Relaxed structures from a DFT study of Ge on Si's site next to interstitial H in SiC (P63mc); 4H polytype, on the Si site with 4 C at 1.89 to 1.90 Å

They can include metastable forms, forms that only their symmetry keeps from distorting, and reference structures, such as a clean host or a free molecule. Many lattices were held, and may come from another functional. Learned potentials proposed many of the starting structures, and made any amorphous part.

A supercell with the defect (80 C, 1 Ge, 1 H and 79 Si atoms, charge +1), relaxed in r2SCAN:
161
Lattice="-6.1558 10.6622 0 7.6948 -2.6655 -10.0772 -12.3116 -5.3311 0" pbc="T T T"
Si -3.089 0.001 -10.068
Si 0.012 0.002 -10.066
Si 3.082 -0.001 -10.076
Si -4.627 2.663 -10.067
Si -1.539 2.681 -10.053
Si 1.552 2.662 -10.063
Si -3.081 5.342 -10.067
Si 0.003 5.341 -10.067
C -6.159 -5.33 -8.193
C -3.078 -5.332 -8.189
C -7.695 -2.666 -8.189
C -4.618 -2.665 -8.193
C -1.537 -2.663 -8.193
C 1.538 -2.663 -8.19
C 4.614 -2.664 -8.19
C -9.234 -0.001 -8.189
C -6.156 -0.003 -8.192
C -3.079 0.001 -8.185
C 0.001 0.002 -8.184
C 3.078 0 -8.188
C -10.775 2.662 -8.193
C -7.693 2.661 -8.193
C -4.617 2.665 -8.185
C -1.539 2.671 -8.178
C 1.542 2.665 -8.182
C -6.153 5.332 -8.192
C -3.079 5.334 -8.184
C 0 5.331 -8.185
Si -4.628 -6.225 -7.582
Si -6.158 -3.554 -7.563
Si 0.001 -3.553 -7.563
Si -3.078 -3.547 -7.579
Si -7.695 -0.89 -7.559
Si -4.619 -0.89 -7.559
Si -1.539 -0.887 -7.558
Si 1.54 -0.888 -7.555
Si 4.614 -0.889 -7.559
Si -9.235 1.774 -7.564
Si -6.153 1.771 -7.564
Si -3.079 1.778 -7.553
Si 0.001 1.779 -7.552
Si 3.08 1.776 -7.555
Si -7.686 4.436 -7.582
Si -4.617 4.443 -7.557
Si -1.541 4.446 -7.551
Si 1.54 4.443 -7.556
Si -3.08 7.111 -7.557
Si -0.006 7.106 -7.563
C -7.697 -6.221 -5.662
C -9.235 -3.555 -5.661
C -6.159 -3.556 -5.665
C -3.079 -3.562 -5.674
C -10.774 -0.889 -5.662
C -7.695 -0.889 -5.664
C -4.615 -0.894 -5.664
C -1.54 -0.891 -5.663
C 1.538 -0.889 -5.662
C -12.324 1.77 -5.673
C -9.234 1.776 -5.667
C -6.146 1.768 -5.673
C -3.076 1.773 -5.661
C -0.001 1.777 -5.661
C -10.791 4.427 -5.677
C -7.68 4.427 -5.676
C -4.619 4.441 -5.661
C -1.543 4.441 -5.66
C -6.154 7.106 -5.666
C -3.082 7.108 -5.663
Si -9.236 5.283 -5.188
Si -10.789 2.645 -5.063
Si -7.679 2.645 -5.063
Si -6.167 -5.328 -5.041
Si -7.699 -2.665 -5.04
Si -4.63 -2.664 -5.046
Si -1.525 -2.662 -5.047
Si -9.234 -0.003 -5.042
Si -6.154 -0.005 -5.042
Si -3.077 -0.002 -5.038
Si 0.002 0.001 -5.038
Si 3.075 0 -5.039
Si -4.612 2.662 -5.041
Si -1.538 2.664 -5.037
Si 1.539 2.665 -5.038
Si -6.148 5.334 -5.041
Si -3.078 5.331 -5.039
Si -0.004 5.326 -5.041
Si -4.615 7.998 -5.039
Si -1.545 7.995 -5.041
H -9.2 6.396 -3.75
C -9.238 -5.331 -3.15
C -10.772 -2.663 -3.15
C -12.316 -0.004 -3.152
C -9.233 0.006 -3.152
C -6.151 0 -3.154
C -3.076 -0.004 -3.15
C 0.001 0.003 -3.151
C -10.833 2.647 -3.185
C -7.633 2.647 -3.186
C -13.863 2.663 -3.152
C -4.603 2.662 -3.152
C -1.536 2.663 -3.15
C -3.077 5.329 -3.151
C -9.235 5.453 -3.163
C -4.62 7.996 -3.15
C -7.696 -2.663 -3.15
C -4.624 -2.663 -3.147
C -12.322 5.329 -3.148
C -6.146 5.327 -3.147
C -7.688 7.998 -3.146
Si -10.773 -4.439 -2.52
Si -7.709 -4.439 -2.517
Si -12.311 -1.78 -2.52
Si -9.235 -1.775 -2.52
Si -6.162 -1.769 -2.518
Si -3.077 -1.771 -2.509
Si -13.853 0.886 -2.52
Si -10.782 0.876 -2.522
Si -7.685 0.877 -2.522
Si -4.611 0.887 -2.519
Si -1.537 0.888 -2.519
Ge -9.232 3.518 -2.529
Si -6.127 3.549 -2.517
Si -15.395 3.554 -2.519
Si -12.339 3.551 -2.518
Si -3.07 3.552 -2.519
Si -10.846 6.248 -2.468
Si -7.616 6.247 -2.463
Si -4.603 6.221 -2.515
Si -6.148 8.895 -2.518
C -10.772 -4.442 -0.625
C -12.31 -1.776 -0.625
C -9.233 -1.773 -0.625
C -6.156 -1.773 -0.625
C -13.85 0.888 -0.626
C -10.771 0.895 -0.628
C -7.694 0.896 -0.628
C -4.616 0.889 -0.625
C -1.538 0.888 -0.625
C -15.39 3.553 -0.626
C -12.314 3.556 -0.625
C -9.233 3.573 -0.576
C -6.152 3.556 -0.624
C -3.076 3.554 -0.625
C -13.852 6.221 -0.624
C -10.779 6.223 -0.604
C -7.686 6.222 -0.601
C -4.614 6.22 -0.622
C -9.233 8.884 -0.619
C -6.154 8.886 -0.624
Si -10.772 -2.665 -0.006
Si -7.695 -2.662 -0.003
Si -15.387 -0.001 0
Si -12.313 0.001 -0.005
Si -9.233 0.004 -0.005
Si -6.155 0.004 -0.001
Si -3.078 0.003 0.001
Si 0 0.001 -0.005
Si -16.927 2.666 0
Si -13.854 2.662 -0.002
Si -1.539 2.666 -0.005
Si -15.391 5.329 -0.005
